Relaxed structures from a DFT study of Hf(NMe2)4 adsorbed on TiN(111), with a full layer of O in the places of the next N

They can include metastable forms and reference structures, such as a clean host or a free molecule. Learned potentials proposed many of the starting structures, and made any amorphous part.

A slab (C8H24HfN61O38Ti76), relaxed in r2SCAN+rVV10 with the first 76 atoms held:
208
Lattice="13.0203 0 0 -6.5102 11.2759 0 0 0 33" pbc="T T F"
O 1.713 0.198 5
O 6.853 0.791 5
O 11.992 1.385 5
O 4.112 1.978 5
O 9.251 2.572 5
O 1.371 3.165 5
O 6.51 3.759 5
O -1.371 4.352 5
O 3.769 4.946 5
O 8.909 5.539 5
O 1.028 6.133 5
O 6.168 6.726 5
O -1.713 7.319 5
O 3.426 7.913 5
O -4.454 8.506 5
O 0.685 9.1 5
O 5.825 9.693 5
O -2.056 10.287 5
O 3.084 10.88 5
Ti 3.426 0.396 5.95
Ti 8.566 0.989 5.95
Ti 0.685 1.583 5.95
Ti 5.825 2.176 5.95
Ti 10.964 2.769 5.95
Ti 3.084 3.363 5.95
Ti 8.223 3.957 5.95
Ti 0.343 4.55 5.95
Ti 5.482 5.143 5.95
Ti -2.398 5.737 5.95
Ti 2.741 6.33 5.95
Ti 7.881 6.924 5.95
Ti 0 7.517 5.95
Ti 5.14 8.111 5.95
Ti -2.741 8.704 5.95
Ti 2.398 9.298 5.95
Ti -5.482 9.891 5.95
Ti -0.343 10.485 5.95
Ti 4.797 11.078 5.95
N 0 0 7.17
N 5.14 0.594 7.17
N 10.279 1.187 7.17
N 2.398 1.78 7.17
N 7.538 2.374 7.17
N -0.343 2.967 7.17
N 4.797 3.561 7.17
N 9.937 4.154 7.17
N 2.056 4.748 7.17
N 7.195 5.341 7.17
N -0.685 5.935 7.17
N 4.454 6.528 7.17
N -3.426 7.122 7.17
N 1.713 7.715 7.17
N 6.853 8.309 7.17
N -1.028 8.902 7.17
N 4.112 9.495 7.17
N -3.769 10.089 7.17
N 1.371 10.682 7.17
Ti 1.713 0.198 8.389
Ti 6.853 0.791 8.389
Ti 11.992 1.385 8.389
Ti 4.112 1.978 8.389
Ti 9.251 2.572 8.389
Ti 1.371 3.165 8.389
Ti 6.51 3.759 8.389
Ti -1.371 4.352 8.389
Ti 3.769 4.946 8.389
Ti 8.909 5.539 8.389
Ti 1.028 6.133 8.389
Ti 6.168 6.726 8.389
Ti -1.713 7.319 8.389
Ti 3.426 7.913 8.389
Ti -4.454 8.506 8.389
Ti 0.685 9.1 8.389
Ti 5.825 9.693 8.389
Ti -2.056 10.287 8.389
Ti 3.084 10.88 8.389
N 3.416 0.399 9.611
N 8.55 0.985 9.598
N 0.686 1.581 9.609
N 5.823 2.176 9.607
N 10.972 2.769 9.611
N 3.079 3.355 9.613
N 8.228 3.955 9.61
N 0.344 4.54 9.609
N 5.478 5.138 9.61
N -2.398 5.734 9.607
N 2.749 6.346 9.598
N 7.879 6.928 9.611
N -0.001 7.511 9.611
N 5.141 8.111 9.607
N -2.731 8.69 9.597
N 2.407 9.299 9.611
N -5.487 9.899 9.612
N -0.347 10.491 9.611
N 4.806 11.084 9.61
Ti 5.109 0.603 10.82
Ti 10.239 1.183 10.785
Ti 7.532 2.37 10.815
Ti 4.783 3.547 10.831
Ti 9.949 4.15 10.829
Ti 2.073 4.785 10.782
Ti 7.193 5.34 10.795
Ti -0.679 5.908 10.816
Ti 4.461 6.535 10.816
Ti -3.419 7.113 10.817
Ti 1.711 7.721 10.816
Ti 6.85 8.326 10.83
Ti -1.02 8.903 10.811
Ti 4.136 9.514 10.819
Ti -3.746 10.052 10.783
Ti 1.368 10.674 10.815
Ti 0.015 0.039 10.879
Ti 2.358 1.776 10.875
Ti -0.315 2.932 10.871
N 1.742 0.155 12.021
N 11.943 1.377 12.018
N 1.393 3.21 12.016
N 6.846 0.79 12.057
N 4.117 1.977 12.054
N 9.246 2.559 12.053
N 6.508 3.759 12.059
N -1.374 4.357 12.051
N 3.763 4.952 12.055
N 8.91 5.534 12.057
N 1.04 6.134 12.052
N 6.168 6.722 12.057
N -1.709 7.312 12.058
N 3.43 7.917 12.059
N -4.443 8.509 12.051
N 0.686 9.099 12.061
N 5.825 9.689 12.055
N -2.059 10.275 12.05
N 3.077 10.886 12.055
Ti 3.396 0.393 13.207
Ti 10.987 2.737 13.205
Ti 3.05 3.353 13.215
Ti 0.365 4.523 13.203
Ti -5.47 9.917 13.222
Ti 4.816 11.104 13.216
Ti 8.607 0.996 13.332
Ti 5.798 2.167 13.329
Ti 8.232 3.955 13.293
Ti 5.485 5.133 13.304
Ti -2.376 5.712 13.341
Ti 2.733 6.292 13.332
Ti 7.876 6.918 13.276
Ti -0.005 7.512 13.294
Ti 5.151 8.134 13.319
Ti -2.765 8.73 13.324
Ti 2.413 9.29 13.303
Ti -0.337 10.488 13.294
O 5.145 0.586 14.222
O 10.286 1.187 14.25
O 7.532 2.365 14.227
O 4.801 3.558 14.229
O 9.936 4.154 14.225
O 2.052 4.741 14.247
O 7.195 5.338 14.231
O -0.685 5.935 14.228
O 4.454 6.53 14.229
O -3.418 7.117 14.225
O 1.717 7.71 14.229
O 6.856 8.3 14.223
O -1.034 8.901 14.23
O 4.111 9.49 14.231
O -3.769 10.094 14.249
O 1.372 10.684 14.229
O -0.358 2.993 14.345
O 2.431 1.776 14.394
O 6.494 11.238 14.4
Ti 0.682 1.583 14.824
H -4.615 8.287 16.141
H 3.422 0.117 16.335
H 6.08 9.17 16.382
H 4.492 1.494 16.601
H 0.642 3.965 16.555
H 11.616 0.983 16.731
H -1.384 2.748 16.651
N 0.541 1.85 16.843
H 2.198 3.186 16.905
C 4.123 0.568 17.056
C -0.921 1.879 17.127
C 1.133 3.182 17.143
C -4.363 8.676 17.129
H -3.324 9.009 17.11
H -1.549 11.141 17.143
C 6.368 9.414 17.409
N -5.241 9.77 17.497
H 5.731 10.249 17.738
H -4.45 7.852 17.849
H 6.129 8.556 18.052
Hf 1.543 0.344 18.17
H -1.102 1.93 18.207
H 1.001 3.432 18.202
N 3.473 0.806 18.341
H 4.787 2.312 19.014
C 4.373 1.346 19.333
H 5.22 0.669 19.506
N 0.631 0.538 19.956
H 1.611 2.4 20.12
H 6.088 10.013 20.156
H 3.856 1.488 20.284
C 0.897 1.774 20.668
C 6.246 10.948 20.693
H -0.016 2.369 20.816
H 11.777 0.146 20.852
H 1.334 1.585 21.659
H 6.655 10.705 21.683

A slab (C8H24HfN61O38Ti76), relaxed in r2SCAN+rVV10 with the first 76 atoms held:
208
Lattice="13.0203 0 0 -6.5102 11.2759 0 0 0 33" pbc="T T F"
O 1.713 0.198 5
O 6.853 0.791 5
O 11.992 1.385 5
O 4.112 1.978 5
O 9.251 2.572 5
O 1.371 3.165 5
O 6.51 3.759 5
O -1.371 4.352 5
O 3.769 4.946 5
O 8.909 5.539 5
O 1.028 6.133 5
O 6.168 6.726 5
O -1.713 7.319 5
O 3.426 7.913 5
O -4.454 8.506 5
O 0.685 9.1 5
O 5.825 9.693 5
O -2.056 10.287 5
O 3.084 10.88 5
Ti 3.426 0.396 5.95
Ti 8.566 0.989 5.95
Ti 0.685 1.583 5.95
Ti 5.825 2.176 5.95
Ti 10.964 2.769 5.95
Ti 3.084 3.363 5.95
Ti 8.223 3.957 5.95
Ti 0.343 4.55 5.95
Ti 5.482 5.143 5.95
Ti -2.398 5.737 5.95
Ti 2.741 6.33 5.95
Ti 7.881 6.924 5.95
Ti 0 7.517 5.95
Ti 5.14 8.111 5.95
Ti -2.741 8.704 5.95
Ti 2.398 9.298 5.95
Ti -5.482 9.891 5.95
Ti -0.343 10.485 5.95
Ti 4.797 11.078 5.95
N 0 0 7.17
N 5.14 0.594 7.17
N 10.279 1.187 7.17
N 2.398 1.78 7.17
N 7.538 2.374 7.17
N -0.343 2.967 7.17
N 4.797 3.561 7.17
N 9.937 4.154 7.17
N 2.056 4.748 7.17
N 7.195 5.341 7.17
N -0.685 5.935 7.17
N 4.454 6.528 7.17
N -3.426 7.122 7.17
N 1.713 7.715 7.17
N 6.853 8.309 7.17
N -1.028 8.902 7.17
N 4.112 9.495 7.17
N -3.769 10.089 7.17
N 1.371 10.682 7.17
Ti 1.713 0.198 8.389
Ti 6.853 0.791 8.389
Ti 11.992 1.385 8.389
Ti 4.112 1.978 8.389
Ti 9.251 2.572 8.389
Ti 1.371 3.165 8.389
Ti 6.51 3.759 8.389
Ti -1.371 4.352 8.389
Ti 3.769 4.946 8.389
Ti 8.909 5.539 8.389
Ti 1.028 6.133 8.389
Ti 6.168 6.726 8.389
Ti -1.713 7.319 8.389
Ti 3.426 7.913 8.389
Ti -4.454 8.506 8.389
Ti 0.685 9.1 8.389
Ti 5.825 9.693 8.389
Ti -2.056 10.287 8.389
Ti 3.084 10.88 8.389
N 3.413 0.391 9.596
N 8.572 1.001 9.601
N 0.682 1.588 9.608
N 5.834 2.17 9.612
N 10.962 2.766 9.612
N 3.098 3.351 9.6
N 8.233 3.951 9.613
N 0.336 4.553 9.615
N 5.481 5.145 9.61
N -2.384 5.754 9.603
N 2.733 6.336 9.611
N 7.866 6.914 9.604
N 0.002 7.517 9.609
N 5.147 8.102 9.598
N -2.73 8.703 9.611
N 2.391 9.298 9.618
N -5.484 9.895 9.611
N -0.333 10.479 9.612
N 4.786 11.079 9.612
Ti 12.997 0.008 10.806
Ti 5.116 0.565 10.785
Ti 2.399 1.772 10.808
Ti -0.355 2.971 10.841
Ti 4.818 3.555 10.826
Ti 9.97 4.2 10.803
Ti 2.074 4.717 10.769
Ti 7.197 5.311 10.822
Ti 4.437 6.53 10.816
Ti -3.459 7.122 10.793
Ti 6.851 8.31 10.817
Ti 4.117 9.46 10.802
Ti -3.758 10.074 10.817
Ti 1.402 10.748 10.848
Ti 10.245 1.188 10.873
Ti 7.563 2.348 10.873
Ti -0.667 5.978 10.881
Ti 1.673 7.724 10.872
Ti -0.986 8.882 10.869
N 6.839 0.781 12.038
N 4.111 1.966 12.043
N 9.278 2.623 12.032
N -1.369 4.363 12.049
N 3.774 4.924 12.047
N 1.058 6.092 12.025
N -1.75 7.317 12.041
N 3.443 7.916 12.042
N 0.696 9.123 12.029
N -2.068 10.294 12.032
N 1.702 0.196 12.052
N 12.002 1.388 12.055
N 1.381 3.163 12.054
N 6.514 3.762 12.059
N 8.909 5.547 12.054
N 6.165 6.717 12.059
N -4.464 8.496 12.053
N 5.817 9.683 12.052
N 3.081 10.87 12.05
Ti -0.357 10.488 13.145
Ti 5.833 2.15 13.204
Ti 10.95 2.799 13.239
Ti 8.26 3.936 13.231
Ti 0.354 4.569 13.232
Ti 2.728 6.302 13.195
Ti -2.74 8.674 13.21
Ti 2.399 9.289 13.162
Ti 4.779 11.068 13.207
Ti 3.455 0.39 13.312
Ti 0.647 1.586 13.336
Ti 3.07 3.385 13.323
Ti 5.51 5.126 13.331
Ti -2.39 5.738 13.257
Ti 7.912 6.918 13.328
Ti -5.476 9.9 13.297
Ti 5.11 8.116 13.351
O 5.136 0.592 14.204
O 2.404 1.771 14.228
O -0.329 2.965 14.221
O 4.793 3.552 14.223
O 9.938 4.154 14.237
O 2.063 4.748 14.242
O 7.197 5.345 14.233
O 4.468 6.521 14.22
O 6.844 8.306 14.227
O 4.106 9.489 14.239
O -3.781 10.1 14.211
O -6.506 11.271 14.229
O -3.423 7.129 14.253
O 1.815 7.711 14.305
O 10.329 1.201 14.354
O 7.527 2.374 14.381
O -0.686 5.907 14.395
O -1.099 9.004 14.378
O 1.226 10.473 14.538
Ti 8.561 0.91 14.585
Ti 0.028 7.573 14.561
H 4.431 1.762 16.33
H 3.173 9.98 16.397
H 10.685 0.134 16.497
N 0.275 7.984 16.548
H -3.356 11.113 16.465
N 8.588 0.536 16.6
H 6.156 1.759 16.589
H -1.851 7.892 16.637
H 1.307 6.124 16.695
H 2.347 7.545 16.733
Hf 0.417 10.265 16.723
C 3.256 10.96 16.886
C 5.217 1.362 16.976
N -1.317 11.18 16.959
C 1.385 7.154 17.066
H -2.718 9.609 17.115
H 7.916 2.468 17.161
H -1.028 6.456 17.235
C -0.983 7.548 17.201
C -2.66 10.692 17.198
H 9.655 2.214 17.315
C 8.676 1.741 17.44
H 5.069 1.75 17.994
H 3.358 10.827 17.963
H 1.352 7.122 18.157
H -1.04 7.936 18.226
H -3.006 10.979 18.202
H 8.546 1.472 18.495
H 2.548 8.942 18.677
N 0.746 10.062 18.737
C 1.863 9.398 19.389
H -0.954 11.149 19.354
C -0.104 10.622 19.779
H 2.44 10.102 20.008
H 1.509 8.605 20.065
H 6.968 0.047 20.414
H -0.484 9.832 20.443

A slab (C8H24HfN61O38Ti76), relaxed in r2SCAN+rVV10 with the first 76 atoms held:
208
Lattice="13.0203 0 0 -6.5102 11.2759 0 0 0 33" pbc="T T F"
O 1.713 0.198 5
O 6.853 0.791 5
O 11.992 1.385 5
O 4.112 1.978 5
O 9.251 2.572 5
O 1.371 3.165 5
O 6.51 3.759 5
O -1.371 4.352 5
O 3.769 4.946 5
O 8.909 5.539 5
O 1.028 6.133 5
O 6.168 6.726 5
O -1.713 7.319 5
O 3.426 7.913 5
O -4.454 8.506 5
O 0.685 9.1 5
O 5.825 9.693 5
O -2.056 10.287 5
O 3.084 10.88 5
Ti 3.426 0.396 5.95
Ti 8.566 0.989 5.95
Ti 0.685 1.583 5.95
Ti 5.825 2.176 5.95
Ti 10.964 2.769 5.95
Ti 3.084 3.363 5.95
Ti 8.223 3.957 5.95
Ti 0.343 4.55 5.95
Ti 5.482 5.143 5.95
Ti -2.398 5.737 5.95
Ti 2.741 6.33 5.95
Ti 7.881 6.924 5.95
Ti 0 7.517 5.95
Ti 5.14 8.111 5.95
Ti -2.741 8.704 5.95
Ti 2.398 9.298 5.95
Ti -5.482 9.891 5.95
Ti -0.343 10.485 5.95
Ti 4.797 11.078 5.95
N 0 0 7.17
N 5.14 0.594 7.17
N 10.279 1.187 7.17
N 2.398 1.78 7.17
N 7.538 2.374 7.17
N -0.343 2.967 7.17
N 4.797 3.561 7.17
N 9.937 4.154 7.17
N 2.056 4.748 7.17
N 7.195 5.341 7.17
N -0.685 5.935 7.17
N 4.454 6.528 7.17
N -3.426 7.122 7.17
N 1.713 7.715 7.17
N 6.853 8.309 7.17
N -1.028 8.902 7.17
N 4.112 9.495 7.17
N -3.769 10.089 7.17
N 1.371 10.682 7.17
Ti 1.713 0.198 8.389
Ti 6.853 0.791 8.389
Ti 11.992 1.385 8.389
Ti 4.112 1.978 8.389
Ti 9.251 2.572 8.389
Ti 1.371 3.165 8.389
Ti 6.51 3.759 8.389
Ti -1.371 4.352 8.389
Ti 3.769 4.946 8.389
Ti 8.909 5.539 8.389
Ti 1.028 6.133 8.389
Ti 6.168 6.726 8.389
Ti -1.713 7.319 8.389
Ti 3.426 7.913 8.389
Ti -4.454 8.506 8.389
Ti 0.685 9.1 8.389
Ti 5.825 9.693 8.389
Ti -2.056 10.287 8.389
Ti 3.084 10.88 8.389
N 3.432 0.411 9.597
N 8.565 0.995 9.61
N 0.684 1.576 9.611
N 5.827 2.177 9.606
N 10.975 2.756 9.599
N 3.092 3.364 9.61
N 8.22 3.964 9.613
N 0.338 4.556 9.611
N 5.491 5.151 9.61
N -2.408 5.74 9.611
N 2.726 6.327 9.597
N 7.88 6.922 9.61
N -0.001 7.517 9.606
N 5.149 8.109 9.611
N -2.745 8.697 9.613
N 2.403 9.296 9.61
N -5.481 9.881 9.61
N -0.347 10.48 9.609
N 4.798 11.075 9.607
Ti 5.143 0.6 10.814
Ti 10.285 1.178 10.818
Ti 2.395 1.786 10.816
Ti 7.536 2.389 10.828
Ti -0.334 2.968 10.816
Ti 4.821 3.582 10.817
Ti 9.96 4.12 10.783
Ti 2.054 4.739 10.812
Ti -0.714 5.944 10.821
Ti 4.415 6.526 10.79
Ti 1.706 7.712 10.814
Ti -1.037 8.889 10.829
Ti 4.126 9.489 10.827
Ti -3.753 10.126 10.784
Ti 1.369 10.684 10.793
Ti 6.516 11.25 10.816
Ti 7.211 5.379 10.878
Ti -3.468 7.116 10.872
Ti 6.881 8.275 10.875
N 8.937 5.499 12.023
N 6.121 6.72 12.025
N 3.423 7.901 12.05
N -4.434 8.549 12.021
N 1.724 0.199 12.054
N 6.857 0.788 12.056
N 11.996 1.378 12.059
N 4.116 1.98 12.054
N 9.263 2.572 12.054
N 1.369 3.165 12.06
N 6.51 3.754 12.052
N -1.374 4.339 12.054
N 3.763 4.952 12.051
N 1.02 6.132 12.058
N -1.705 7.318 12.054
N 0.681 9.1 12.056
N 5.822 9.698 12.053
N -2.061 10.297 12.052
N 3.084 10.88 12.055
Ti 8.236 3.978 13.216
Ti 5.495 5.166 13.219
Ti -2.427 5.732 13.213
Ti 5.156 8.083 13.217
Ti -2.773 8.697 13.207
Ti -5.462 9.868 13.213
Ti 3.419 0.36 13.336
Ti 8.561 0.986 13.301
Ti 0.682 1.577 13.296
Ti 5.835 2.2 13.312
Ti 10.942 2.796 13.333
Ti 3.091 3.357 13.282
Ti 0.352 4.553 13.299
Ti 2.78 6.336 13.317
Ti -0.025 7.509 13.345
Ti 2.404 9.298 13.268
Ti -0.339 10.478 13.298
Ti 4.821 11.054 13.33
O -0.001 0.003 14.23
O 5.139 0.598 14.228
O 10.286 1.182 14.228
O 2.405 1.777 14.23
O 7.538 2.364 14.225
O -0.347 2.965 14.229
O 4.795 3.553 14.22
O 9.932 4.157 14.249
O 2.06 4.751 14.232
O -0.679 5.931 14.227
O 1.706 7.708 14.225
O -1.02 8.903 14.223
O 4.106 9.5 14.221
O -3.769 10.084 14.246
O 1.371 10.68 14.23
O 4.462 6.527 14.257
O 7.173 5.287 14.39
O -3.377 7.129 14.364
O 6.821 8.344 14.371
Ti 7.879 6.921 14.748
H 3.153 8.506 16.192
H 6.178 3.24 16.369
H 3.692 3.635 16.368
H 8.9 5.065 16.68
H 3.345 6.839 16.685
H -3.76 8.643 16.691
N 7.94 6.966 16.77
H 7.549 9.053 16.847
H 4.752 10.171 16.843
H -3.026 6.432 16.884
C 3.421 7.871 17.04
C 9.02 6.03 17.175
C -4.703 8.348 17.164
C 6.161 3.736 17.345
C 3.807 4.189 17.304
H 3.036 4.958 17.339
N 5.134 4.766 17.408
H 7.161 4.164 17.5
N 4.773 8.174 17.5
Hf 5.941 6.569 17.732
H 2.681 8.022 17.837
C 4.925 9.592 17.758
H 6.016 2.974 18.123
H 3.627 3.492 18.133
H 5.928 9.828 18.12
H 9.004 5.881 18.26
H -4.568 8.407 18.25
H 4.207 9.936 18.515
N 6.595 6.538 19.645
H 6.574 8.638 19.842
H 6.668 4.447 19.874
C 6.762 7.742 20.437
C 6.806 5.356 20.459
H 7.781 7.816 20.845
H 7.821 5.34 20.88
H 6.103 5.322 21.303
H 6.067 7.762 21.287

A slab (C8H24HfN61O38Ti76), relaxed in r2SCAN+rVV10 with the first 76 atoms held:
208
Lattice="13.0203 0 0 -6.5102 11.2759 0 0 0 33" pbc="T T F"
O 1.713 0.198 5
O 6.853 0.791 5
O 11.992 1.385 5
O 4.112 1.978 5
O 9.251 2.572 5
O 1.371 3.165 5
O 6.51 3.759 5
O -1.371 4.352 5
O 3.769 4.946 5
O 8.909 5.539 5
O 1.028 6.133 5
O 6.168 6.726 5
O -1.713 7.319 5
O 3.426 7.913 5
O -4.454 8.506 5
O 0.685 9.1 5
O 5.825 9.693 5
O -2.056 10.287 5
O 3.084 10.88 5
Ti 3.426 0.396 5.95
Ti 8.566 0.989 5.95
Ti 0.685 1.583 5.95
Ti 5.825 2.176 5.95
Ti 10.964 2.769 5.95
Ti 3.084 3.363 5.95
Ti 8.223 3.957 5.95
Ti 0.343 4.55 5.95
Ti 5.482 5.143 5.95
Ti -2.398 5.737 5.95
Ti 2.741 6.33 5.95
Ti 7.881 6.924 5.95
Ti 0 7.517 5.95
Ti 5.14 8.111 5.95
Ti -2.741 8.704 5.95
Ti 2.398 9.298 5.95
Ti -5.482 9.891 5.95
Ti -0.343 10.485 5.95
Ti 4.797 11.078 5.95
N 0 0 7.17
N 5.14 0.594 7.17
N 10.279 1.187 7.17
N 2.398 1.78 7.17
N 7.538 2.374 7.17
N -0.343 2.967 7.17
N 4.797 3.561 7.17
N 9.937 4.154 7.17
N 2.056 4.748 7.17
N 7.195 5.341 7.17
N -0.685 5.935 7.17
N 4.454 6.528 7.17
N -3.426 7.122 7.17
N 1.713 7.715 7.17
N 6.853 8.309 7.17
N -1.028 8.902 7.17
N 4.112 9.495 7.17
N -3.769 10.089 7.17
N 1.371 10.682 7.17
Ti 1.713 0.198 8.389
Ti 6.853 0.791 8.389
Ti 11.992 1.385 8.389
Ti 4.112 1.978 8.389
Ti 9.251 2.572 8.389
Ti 1.371 3.165 8.389
Ti 6.51 3.759 8.389
Ti -1.371 4.352 8.389
Ti 3.769 4.946 8.389
Ti 8.909 5.539 8.389
Ti 1.028 6.133 8.389
Ti 6.168 6.726 8.389
Ti -1.713 7.319 8.389
Ti 3.426 7.913 8.389
Ti -4.454 8.506 8.389
Ti 0.685 9.1 8.389
Ti 5.825 9.693 8.389
Ti -2.056 10.287 8.389
Ti 3.084 10.88 8.389
N 3.416 0.399 9.61
N 8.552 0.986 9.597
N 0.684 1.581 9.611
N 5.823 2.176 9.605
N 10.974 2.768 9.613
N 3.079 3.355 9.612
N 8.229 3.955 9.609
N 0.343 4.539 9.611
N 5.479 5.139 9.609
N -2.398 5.734 9.607
N 2.747 6.345 9.596
N 7.879 6.929 9.61
N -0.002 7.51 9.61
N 5.141 8.112 9.605
N -2.731 8.691 9.598
N 2.407 9.298 9.61
N -5.487 9.899 9.614
N -0.347 10.49 9.61
N 4.807 11.085 9.611
Ti 5.112 0.603 10.818
Ti 10.242 1.182 10.789
Ti 7.531 2.373 10.81
Ti 4.786 3.549 10.825
Ti 9.95 4.148 10.829
Ti 2.071 4.785 10.784
Ti 7.195 5.34 10.79
Ti -0.679 5.907 10.819
Ti 4.458 6.535 10.813
Ti -3.42 7.114 10.816
Ti 1.709 7.719 10.812
Ti 6.85 8.325 10.829
Ti -1.021 8.903 10.813
Ti 4.136 9.515 10.82
Ti -3.748 10.053 10.786
Ti 1.37 10.672 10.809
Ti 0.016 0.039 10.882
Ti 2.357 1.775 10.87
Ti -0.315 2.933 10.876
N 1.734 0.161 12.032
N 11.953 1.375 12.036
N 4.122 1.978 12.049
N 9.248 2.563 12.048
N 1.39 3.21 12.021
N 3.765 4.957 12.049
N -2.06 10.274 12.049
N 3.079 10.883 12.049
N 6.844 0.791 12.052
N 6.51 3.759 12.056
N -1.373 4.356 12.056
N 8.909 5.534 12.056
N 1.038 6.133 12.054
N 6.168 6.722 12.053
N -1.711 7.311 12.059
N 3.43 7.915 12.056
N -4.445 8.508 12.051
N 0.683 9.097 12.057
N 5.822 9.688 12.057
Ti 3.399 0.389 13.205
Ti 10.986 2.738 13.217
Ti 3.056 3.36 13.203
Ti 0.364 4.525 13.218
Ti -5.47 9.906 13.22
Ti 4.801 11.097 13.224
Ti 8.6 0.997 13.302
Ti 5.797 2.168 13.341
Ti 8.231 3.955 13.292
Ti 5.486 5.137 13.295
Ti -2.375 5.712 13.34
Ti 2.731 6.293 13.332
Ti 7.88 6.917 13.28
Ti -0.004 7.511 13.296
Ti 5.148 8.134 13.329
Ti -2.764 8.726 13.322
Ti 2.404 9.29 13.286
Ti -0.342 10.486 13.295
O 5.145 0.589 14.223
O 10.275 1.187 14.23
O 7.532 2.364 14.225
O 4.806 3.563 14.22
O 9.931 4.154 14.225
O 2.058 4.741 14.245
O 7.195 5.34 14.229
O -0.686 5.938 14.228
O 4.455 6.532 14.23
O -3.422 7.117 14.226
O 1.717 7.712 14.229
O 6.849 8.293 14.205
O -1.033 8.902 14.226
O 4.104 9.481 14.23
O 1.365 10.686 14.214
O 2.455 1.796 14.341
O -3.771 10.092 14.252
O -0.37 2.997 14.385
O 6.473 11.187 14.476
Ti 0.7 1.576 14.735
H 9.51 1.746 16.425
H 7.656 7.428 16.432
H -4.468 8.94 16.377
H 2.12 10.782 16.39
H -4.239 11.105 16.525
N 0.86 1.42 16.733
H 2.992 1.409 16.795
H 3.142 9.417 16.816
C 7.848 8.36 16.974
N 10.531 0.029 17.119
C 2.151 0.769 17.075
H 1.597 3.373 17.119
H 5.233 7.487 17.144
C 2.865 10.43 17.11
H -0.165 3.225 17.157
N 6.622 9.091 17.203
C 10.138 1.42 17.26
H 11.015 2.083 17.263
Hf 5.994 10.989 17.282
C 0.766 2.724 17.416
C 5.612 8.254 17.833
H 8.331 8.091 17.927
H 2.385 10.394 18.1
H 2.191 0.568 18.151
H 9.588 1.597 18.196
H 4.752 8.852 18.164
H 0.806 2.573 18.5
H 6.011 7.756 18.728
N 12.804 0.017 19.275
H 11.362 1.532 19.538
H -5.222 9.83 19.456
C 12.047 0.916 20.12
C -5.784 10.532 20.073
H -5.063 11.192 20.582
H -0.311 1.593 20.681
H 11.451 0.365 20.864
H 6.724 9.957 20.859
